Relaxed point defects in AlTaO4 (Pbcn)

Each is one defect in a periodic cell, named by the atoms that it adds and removes. Nearby atoms may have rearranged, and its site needn't be the most stable one. Unless it was free, the lattice is the bulk crystal's, which may come from another functional.

Mg in place of one Ta atom (Al16MgO64Ta15, charge -3), loosely relaxed in r2SCAN:
96
Lattice="0 0 -9.5181 8.9454 0 -4.7591 0 -11.2861 0" pbc="T T T"
Al 6.745 -4.966 -13.061
O 7.888 -9.249 -12.281
O 7.721 -3.493 -12.289
O 7.907 -0.668 -12.271
O 7.737 -6.178 -12.211
O 5.499 -10.651 -11.538
O 5.697 -7.752 -11.491
O 5.645 -4.965 -11.528
O 5.485 -2.091 -11.514
Ta 6.756 -9.385 -10.787
Al 2.18 -6.374 -10.672
Al 6.766 -6.374 -10.746
Ta 8.941 -3.789 -10.746
Ta 4.472 -3.731 -10.709
Al 4.473 -0.71 -10.71
Al 8.937 -0.74 -10.713
Ta 2.191 -9.385 -10.631
O 3.447 -10.652 -9.881
O 7.901 -10.664 -9.879
O 3.249 -7.753 -9.928
O 7.731 -7.765 -9.902
O 3.301 -4.965 -9.891
O 3.461 -2.09 -9.905
O 7.934 -2.122 -9.906
O 7.755 -4.969 -9.837
O 5.689 -6.277 -9.179
O 1.208 -6.179 -9.208
O 5.521 -0.656 -9.154
O 1.057 -9.249 -9.139
O 5.48 -9.17 -9.136
O 1.224 -3.493 -9.13
O 5.699 -3.525 -9.12
O 1.038 -0.668 -9.149
Ta 4.495 -7.551 -8.364
Al 2.2 -4.967 -8.359
Al 0 -10.511 -8.33
Al 4.51 -10.535 -8.324
Mg 0 -7.484 -8.329
Al 6.708 -4.919 -8.319
Ta 2.244 -1.895 -8.314
Ta 6.722 -1.903 -8.326
O 3.468 -9.185 -7.55
O 7.94 -9.192 -7.545
O 3.303 -6.294 -7.508
O 7.743 -6.291 -7.51
O 3.244 -3.541 -7.533
O 7.716 -3.527 -7.509
O 7.916 -0.659 -7.502
O 3.442 -0.64 -7.508
O 1.032 -10.671 -6.774
O 5.52 -10.628 -6.776
O 5.662 -7.748 -6.78
O 1.235 -4.995 -6.755
O 5.663 -4.995 -6.776
O 1.296 -7.785 -6.676
O 1.013 -2.119 -6.745
O 5.48 -2.102 -6.745
Ta 2.189 -9.33 -6.016
Al 2.252 -6.407 -5.96
Al 4.472 -0.678 -5.951
Ta 6.756 -9.332 -5.886
Al 6.694 -6.406 -5.941
Ta 4.472 -3.735 -5.95
O 7.649 -7.784 -5.225
O 3.465 -2.101 -5.157
O 7.933 -2.119 -5.157
O 7.914 -10.672 -5.127
O 3.424 -10.627 -5.125
O 3.284 -7.748 -5.12
O 3.282 -4.996 -5.125
O 7.711 -4.995 -5.147
O 1.006 -9.193 -4.355
O 5.478 -9.185 -4.351
O 1.203 -6.291 -4.391
O 5.643 -6.294 -4.392
O 1.23 -3.527 -4.392
O 5.701 -3.542 -4.368
O 1.03 -0.659 -4.4
O 5.503 -0.64 -4.394
Al 0 -10.553 -3.571
Al 4.436 -10.535 -3.578
Ta 0 -7.562 -3.572
Al 2.237 -4.918 -3.582
Ta 2.224 -1.904 -3.574
Ta 6.701 -1.894 -3.587
Ta 4.45 -7.551 -3.537
O 3.466 -9.17 -2.765
O 3.247 -3.525 -2.781
O 3.256 -6.276 -2.722
O 3.425 -0.656 -2.748
O 1.191 -4.97 -2.064
O 1.045 -10.664 -2.022
O 1.214 -7.765 -1.999
O 1.012 -2.121 -1.996
Ta 0.006 -3.788 -1.155
Al 0.009 -0.74 -1.188

Mg in place of one Ta atom (Al16MgO64Ta15, charge -1, atomic moments summing to 1.7 μB), loosely relaxed in r2SCAN:
96
Lattice="0 0 -9.5181 8.9454 0 -4.7591 0 -11.2861 0" pbc="T T T"
O 7.89 -9.276 -12.281
O 7.716 -3.545 -12.286
O 7.911 -0.68 -12.261
O 7.69 -6.284 -12.24
O 5.507 -10.645 -11.535
O 5.761 -7.706 -11.526
O 5.66 -4.974 -11.524
O 5.483 -2.095 -11.513
Ta 6.76 -9.388 -10.778
Al 6.693 -6.367 -10.66
Ta 4.473 -3.733 -10.71
Ta 8.937 -3.742 -10.709
Al 4.473 -0.705 -10.709
Al 8.941 -0.74 -10.706
Ta 2.186 -9.388 -10.641
O 7.902 -10.657 -9.876
O 3.438 -10.645 -9.883
O 7.722 -7.753 -9.898
O 3.183 -7.705 -9.892
O 3.286 -4.974 -9.895
O 7.741 -4.996 -9.879
O 3.463 -2.096 -9.906
O 7.929 -2.117 -9.907
O 5.444 -9.129 -9.153
O 1.257 -6.284 -9.18
O 1.035 -0.68 -9.158
O 5.516 -0.636 -9.157
O 1.055 -9.276 -9.138
O 5.658 -6.264 -9.135
O 1.23 -3.546 -9.133
O 5.696 -3.522 -9.121
Al 0 -10.556 -8.33
Al 4.493 -10.528 -8.328
Mg 0.001 -7.683 -8.33
Ta 4.496 -7.558 -8.301
Al 2.255 -4.904 -8.328
Al 6.707 -4.907 -8.313
Ta 2.246 -1.889 -8.327
Ta 6.695 -1.887 -8.323
O 3.461 -9.177 -7.542
O 7.935 -9.186 -7.544
O 3.252 -6.272 -7.522
O 7.748 -6.28 -7.509
O 3.247 -3.525 -7.525
O 7.721 -3.53 -7.521
O 7.913 -0.66 -7.505
O 3.432 -0.64 -7.509
O 1.033 -10.682 -6.775
O 5.518 -10.616 -6.785
O 5.663 -7.726 -6.755
O 1.15 -5.018 -6.801
O 5.683 -4.987 -6.752
O 1.277 -7.794 -6.687
O 1.012 -2.125 -6.746
O 5.478 -2.096 -6.748
Ta 2.177 -9.353 -6.008
Al 2.209 -6.395 -5.969
Ta 4.473 -3.737 -5.95
Al 4.473 -0.67 -5.95
Ta 6.769 -9.353 -5.893
Al 6.737 -6.395 -5.932
O 7.668 -7.794 -5.213
O 3.467 -2.096 -5.153
O 7.934 -2.125 -5.155
O 7.912 -10.682 -5.125
O 3.427 -10.616 -5.116
O 3.282 -7.726 -5.146
O 3.263 -4.987 -5.149
O 7.795 -5.018 -5.1
O 1.011 -9.186 -4.356
O 5.485 -9.177 -4.359
O 1.197 -6.28 -4.392
O 5.694 -6.272 -4.379
O 1.224 -3.53 -4.38
O 5.699 -3.525 -4.376
O 1.033 -0.66 -4.396
O 5.513 -0.64 -4.392
Al 0 -10.553 -3.571
Al 4.452 -10.528 -3.573
Ta 0 -7.55 -3.572
Ta 4.45 -7.558 -3.6
Al 2.24 -4.907 -3.588
Al 6.691 -4.902 -3.573
Ta 2.25 -1.887 -3.578
Ta 6.699 -1.89 -3.574
O 3.287 -6.264 -2.765
O 3.25 -3.522 -2.78
O 3.501 -9.129 -2.748
O 3.429 -0.636 -2.744
O 1.043 -10.657 -2.025
O 1.224 -7.753 -2.004
O 1.204 -4.995 -2.023
O 1.016 -2.118 -1.994
Al 2.252 -6.367 -1.241
Ta 0.009 -3.742 -1.191
Al 0.005 -0.74 -1.195

Mg in place of one Ta atom (Al16MgO64Ta15, charge +1, atomic moments summing to 3.4 μB), loosely relaxed in r2SCAN:
96
Lattice="0 0 -9.5181 8.9454 0 -4.7591 0 -11.2861 0" pbc="T T T"
Ta 6.716 -1.896 -13.081
O 7.906 -9.246 -12.28
O 7.722 -3.538 -12.288
O 7.914 -0.656 -12.261
O 7.715 -6.275 -12.25
O 5.521 -10.648 -11.522
O 5.744 -7.723 -11.51
O 5.655 -4.986 -11.539
O 5.489 -2.102 -11.516
Ta 6.769 -9.388 -10.787
Al 6.693 -6.356 -10.679
Ta 4.473 -3.733 -10.71
Al 4.473 -0.727 -10.71
Al 8.943 -0.733 -10.702
Ta 2.177 -9.389 -10.633
O 3.424 -10.648 -9.897
O 7.906 -10.631 -9.865
O 3.201 -7.723 -9.908
O 7.731 -7.746 -9.901
O 3.29 -4.986 -9.881
O 7.74 -4.995 -9.885
O 3.457 -2.102 -9.904
O 7.93 -2.103 -9.903
O 1.231 -6.275 -9.17
O 1.031 -0.656 -9.158
O 5.503 -0.639 -9.152
O 1.04 -9.246 -9.139
O 5.425 -9.146 -9.123
O 5.655 -6.27 -9.142
O 1.223 -3.539 -9.132
O 5.697 -3.515 -9.132
Al 4.438 -10.566 -8.348
Al 0 -10.548 -8.33
Mg 0 -7.67 -8.331
Ta 4.517 -7.575 -8.343
Al 2.235 -4.896 -8.323
Al 6.703 -4.881 -8.332
Ta 2.23 -1.896 -8.339
Ta 6.704 -1.88 -8.336
O 3.422 -9.181 -7.509
O 7.927 -9.145 -7.511
O 3.179 -6.345 -7.519
O 7.738 -6.272 -7.51
O 3.238 -3.544 -7.518
O 7.716 -3.524 -7.527
O 3.413 -0.647 -7.493
O 7.898 -0.63 -7.502
O 5.48 -10.66 -6.803
O 1.047 -10.65 -6.765
O 5.665 -7.748 -6.761
O 1.166 -5.008 -6.772
O 5.651 -5.002 -6.782
O 1.008 -2.115 -6.75
O 5.481 -2.112 -6.754
O 1.276 -7.742 -6.713
Ta 6.68 -9.45 -5.973
Al 6.689 -6.347 -5.984
Ta 4.473 -3.721 -5.95
Al 4.473 -0.751 -5.95
Ta 2.266 -9.451 -5.927
Al 2.257 -6.347 -5.917
Ta 0.001 -3.729 -5.945
O 7.669 -7.742 -5.188
O 7.938 -2.115 -5.151
O 3.465 -10.66 -5.098
O 7.899 -10.65 -5.136
O 3.28 -7.748 -5.139
O 3.295 -5.002 -5.119
O 7.78 -5.009 -5.13
O 3.465 -2.112 -5.147
O 5.523 -9.181 -4.391
O 1.018 -9.145 -4.389
O 1.208 -6.272 -4.392
O 5.768 -6.345 -4.381
O 1.23 -3.524 -4.374
O 5.707 -3.545 -4.383
O 1.047 -0.63 -4.399
O 5.533 -0.648 -4.408
Al 4.508 -10.566 -3.553
Al 0 -10.544 -3.571
Ta 4.429 -7.575 -3.558
Ta 0 -7.508 -3.571
Al 2.243 -4.881 -3.57
Al 6.711 -4.895 -3.578
Ta 2.241 -1.88 -3.565
O 3.52 -9.147 -2.777
O 3.29 -6.27 -2.76
O 3.248 -3.515 -2.77
O 3.443 -0.639 -2.749
O 1.039 -10.631 -2.036
O 1.214 -7.746 -2
O 1.205 -4.995 -2.017
O 1.015 -2.103 -1.998
Al 2.252 -6.356 -1.222
Ta 0 -3.729 -1.197
Al 0.002 -0.733 -1.199

Mg in place of one Ta atom (Al16MgO64Ta15, charge -2, atomic moments summing to 0.8 μB), loosely relaxed in r2SCAN:
96
Lattice="0 0 -9.5181 8.9454 0 -4.7591 0 -11.2861 0" pbc="T T T"
Al 6.721 -4.934 -13.086
O 7.89 -9.256 -12.284
O 7.725 -3.523 -12.291
O 7.912 -0.671 -12.271
O 7.711 -6.235 -12.249
O 5.505 -10.647 -11.54
O 5.72 -7.73 -11.505
O 5.658 -4.971 -11.533
O 5.487 -2.094 -11.518
Ta 6.76 -9.384 -10.784
Al 6.736 -6.373 -10.716
Ta 4.474 -3.734 -10.712
Al 4.476 -0.708 -10.713
Al 8.942 -0.733 -10.713
Ta 2.191 -9.385 -10.642
O 7.904 -10.657 -9.881
O 3.445 -10.648 -9.887
O 7.733 -7.756 -9.906
O 3.231 -7.73 -9.922
O 3.292 -4.97 -9.894
O 7.752 -4.983 -9.872
O 3.463 -2.093 -9.909
O 7.935 -2.114 -9.911
O 5.679 -6.27 -9.166
O 1.235 -6.232 -9.178
O 1.038 -0.671 -9.156
O 5.52 -0.646 -9.159
O 1.059 -9.257 -9.142
O 5.47 -9.152 -9.145
O 1.224 -3.52 -9.137
O 5.702 -3.522 -9.127
Al 0.001 -10.527 -8.334
Al 4.505 -10.528 -8.33
Mg 0.005 -7.584 -8.336
Ta 4.498 -7.555 -8.342
Al 2.225 -4.935 -8.342
Al 6.71 -4.913 -8.326
Ta 2.246 -1.889 -8.327
Ta 6.712 -1.891 -8.327
O 3.465 -9.179 -7.55
O 7.937 -9.189 -7.549
O 3.281 -6.283 -7.517
O 7.747 -6.284 -7.519
O 3.243 -3.533 -7.531
O 7.72 -3.527 -7.527
O 7.916 -0.656 -7.508
O 3.44 -0.639 -7.513
O 1.035 -10.672 -6.779
O 5.521 -10.621 -6.784
O 5.662 -7.737 -6.776
O 1.192 -5.002 -6.771
O 5.675 -4.99 -6.773
O 5.481 -2.099 -6.752
O 1.288 -7.784 -6.68
O 1.015 -2.116 -6.749
Ta 2.185 -9.338 -6.015
Al 2.234 -6.4 -5.963
Ta 0.002 -3.751 -5.963
Ta 4.473 -3.738 -5.955
Al 4.475 -0.674 -5.955
Ta 6.765 -9.338 -5.893
Al 6.714 -6.401 -5.946
O 7.661 -7.785 -5.229
O 3.469 -2.099 -5.157
O 7.934 -2.117 -5.161
O 7.914 -10.671 -5.13
O 3.43 -10.621 -5.125
O 3.287 -7.737 -5.133
O 3.275 -4.99 -5.136
O 7.754 -5.003 -5.138
O 1.012 -9.188 -4.359
O 5.485 -9.179 -4.359
O 1.202 -6.285 -4.391
O 5.669 -6.283 -4.392
O 1.23 -3.527 -4.383
O 5.706 -3.534 -4.377
O 1.034 -0.656 -4.402
O 5.51 -0.639 -4.397
Al 0.002 -10.55 -3.574
Al 4.446 -10.528 -3.579
Ta 0.003 -7.562 -3.572
Ta 4.449 -7.555 -3.567
Al 2.239 -4.914 -3.583
Ta 2.238 -1.89 -3.579
Ta 6.704 -1.889 -3.583
O 3.481 -9.152 -2.763
O 3.25 -3.522 -2.783
O 3.431 -0.645 -2.75
O 3.27 -6.27 -2.741
O 1.047 -10.658 -2.027
O 1.217 -7.757 -2.001
O 1.197 -4.981 -2.04
O 1.016 -2.113 -1.999
Al 2.211 -6.372 -1.19
Ta 0.005 -3.753 -1.184
Al 0.008 -0.733 -1.195

Mg in place of one Ta atom (Al16MgO64Ta15, atomic moments summing to 2.6 μB), loosely relaxed in r2SCAN:
96
Lattice="0 0 -9.5181 8.9454 0 -4.7591 0 -11.2861 0" pbc="T T T"
O 7.893 -9.266 -12.284
O 7.719 -3.543 -12.288
O 7.912 -0.67 -12.261
O 7.699 -6.282 -12.247
O 5.51 -10.648 -11.531
O 5.76 -7.711 -11.527
O 5.658 -4.979 -11.531
O 5.484 -2.099 -11.514
Ta 6.76 -9.39 -10.786
Al 6.693 -6.36 -10.671
Ta 4.473 -3.735 -10.71
Ta 8.939 -3.739 -10.71
Al 4.473 -0.716 -10.709
Al 8.94 -0.739 -10.704
Ta 2.186 -9.39 -10.634
O 3.435 -10.648 -9.887
O 7.903 -10.643 -9.872
O 3.185 -7.711 -9.892
O 7.732 -7.748 -9.904
O 3.288 -4.979 -9.889
O 7.742 -4.998 -9.883
O 3.461 -2.099 -9.905
O 7.931 -2.113 -9.906
O 1.249 -6.282 -9.172
O 1.033 -0.67 -9.158
O 5.513 -0.635 -9.155
O 1.052 -9.267 -9.135
O 5.44 -9.133 -9.146
O 5.662 -6.268 -9.14
O 1.227 -3.544 -9.132
O 5.697 -3.52 -9.125
Al 0 -10.554 -8.33
Al 4.473 -10.543 -8.338
Mg 0.002 -7.681 -8.329
Ta 4.503 -7.56 -8.319
Al 2.249 -4.897 -8.324
Al 6.707 -4.896 -8.321
Ta 2.239 -1.891 -8.332
Ta 6.699 -1.887 -8.33
O 3.447 -9.178 -7.526
O 7.932 -9.17 -7.532
O 3.231 -6.293 -7.52
O 7.744 -6.279 -7.51
O 3.243 -3.528 -7.522
O 7.72 -3.528 -7.522
O 3.426 -0.641 -7.503
O 7.906 -0.647 -7.504
O 1.038 -10.669 -6.769
O 5.501 -10.626 -6.792
O 5.663 -7.735 -6.76
O 1.155 -5.02 -6.792
O 5.671 -4.994 -6.766
O 5.48 -2.101 -6.751
O 1.274 -7.781 -6.689
O 1.01 -2.12 -6.746
Ta 2.212 -9.392 -5.976
Al 2.227 -6.379 -5.951
Al 6.719 -6.378 -5.951
Ta 4.473 -3.735 -5.95
Al 4.472 -0.704 -5.95
Ta 6.733 -9.393 -5.925
O 7.672 -7.78 -5.211
O 3.465 -2.102 -5.15
O 7.935 -2.12 -5.155
O 7.906 -10.67 -5.132
O 3.444 -10.626 -5.109
O 3.283 -7.735 -5.14
O 3.274 -4.994 -5.136
O 7.791 -5.02 -5.11
O 1.013 -9.17 -4.367
O 5.499 -9.178 -4.374
O 1.202 -6.279 -4.391
O 5.717 -6.293 -4.381
O 1.226 -3.528 -4.379
O 5.702 -3.529 -4.38
O 1.039 -0.647 -4.397
O 5.519 -0.641 -4.398
Al 0 -10.551 -3.571
Al 4.472 -10.543 -3.563
Ta 4.443 -7.559 -3.582
Ta 0 -7.533 -3.571
Al 2.239 -4.896 -3.581
Al 6.698 -4.897 -3.577
Ta 2.246 -1.886 -3.571
Ta 6.707 -1.891 -3.569
O 3.506 -9.133 -2.754
O 3.284 -6.268 -2.761
O 3.248 -3.52 -2.776
O 3.432 -0.635 -2.746
O 1.042 -10.644 -2.029
O 1.213 -7.747 -1.996
O 1.203 -4.997 -2.02
O 1.013 -2.113 -1.995
Al 2.253 -6.359 -1.23
Ta 0.006 -3.74 -1.19
Al 0.005 -0.738 -1.197
